Computed properties of LaRuNAs (P4/nmm)

The starting structure is a guess, made by putting other elements into another crystal's structure, and relaxing or resizing it with learned potentials.

Method
Our DFT code relaxed the cell in r2SCAN, with our DFT code's soft PAW datasets, plane waves to 500 eV, Gaussian smearing of 0.1 eV. That geometry also served for the hybrid HSE06 (our DFT code). A copy was also relaxed with PBEsol (our DFT code) and the machine-learned potential PET-OMat-S.

Computing times, on virtual CPUs of a shared AMD EPYC server
Method | k-points | One run
r2SCAN (our DFT code) | 10×10×5 | 67 s on 1 CPU
r2SCAN (VASP) | 10×10×5 | not given
PBEsol (our DFT code) | 10×10×5 | 45 s on 1 CPU
MVS (VASP) | 10×10×5 | not given
r2SCAN+SOC (our DFT code) | 10×10×5 | 1.8 min on 2 CPUs
HSE06 (our DFT code) | 10×10×5 | 4 min on 8 CPUs
HSEsol (our DFT code) | 10×10×5 | 2.3 min on 8 CPUs
PET-OMat-S | n/a | under 1 s on 1 CPU
One run is the wall time to compute the 8-atom cell from scratch, at fixed geometry with those k-points, plus any analysis of its bands, orbitals and charges, which differs between methods.

HSE06 tends to make a metal's bands too wide and its moments too large, so a GGA is often nearer to measurement. The density of states is a broadened average over interpolated bands, and can be 20% or more from the value at the Fermi level itself.

Structure
Tetragonal, P4/nmm (No. 129, origin choice 1), with a = 4.080 Å, c = 8.315 Å
N 2c (0, 1/2, 0.376)
As 2c (0, 1/2, 0.150)
Ru 2a (0, 0, 0)
La 2c (1/2, 0, 0.339)

Stability
At 0 K, PBEsol finds no imaginary vibration at the zone centre.

Properties
Property | r2SCAN | HSE06 | PBEsol | PET-OMat-S
Formation energy (eV/atom) | −0.983 | n/a | −0.885 | −0.858
Volume per atom (Å³) | 17.30 | n/a | 16.94 | 17.52
Bulk modulus (GPa) | n/a | n/a | 155 | 139
Density of states at E_F (states/eV per atom) | 0.36 | 0.24 | 0.45 | n/a
Shear modulus (GPa) | n/a | n/a | 75 | 64
Debye temperature from elasticity (K) | n/a | n/a | 395 | 367
Highest phonon at Γ (cm⁻¹) | n/a | n/a | 641 | 603

It has no band gap in r2SCAN. It has none in HSE06 or HSEsol either.